Relaxed structures from a DFT study of the gas-phase silylation AlF3 + Si2H6 → Al(SiH3)F2 + SiH3F

They can include metastable forms and fragments. Learned potentials proposed many of the starting structures.

A free molecule (1 Al, 2 F, 3 H and 1 Si atoms, singlet), relaxed in ωB97X-D3(BJ):
7
pbc="F F F"
Al 0.207 -1.232 0.52
F 0.51 -1.435 2.129
F 0.14 -2.598 -0.404
Si -0.15 0.966 -0.418
H 0.786 1.945 0.193
H 0.05 0.951 -1.89
H -1.543 1.403 -0.131

A free molecule (1 F, 3 H and 1 Si atoms, singlet), relaxed in ωB97X-D3(BJ):
5
pbc="F F F"
F 1.032 1.111 -0.382
Si -0.028 -0.03 0.01
H -1.384 0.457 -0.334
H 0.299 -1.253 -0.759
H 0.081 -0.284 1.466

The reactants' complex (1 Al, 3 F, 6 H and 2 Si atoms, singlet), relaxed in ωB97X-D3(BJ):
12
pbc="F F F"
Al 0.193 0.755 -1.832
F 0.635 2.015 -0.856
F 1.124 -0.61 -1.748
F -0.65 1.06 -3.212
Si 0.933 -0.791 1.321
H 2.006 0.146 0.931
H 1.143 -2.152 0.777
H 0.835 -0.861 2.805
Si -1.16 -0.013 0.646
H -2.232 -1.018 0.843
H -1.264 0.171 -0.87
H -1.563 1.299 1.194
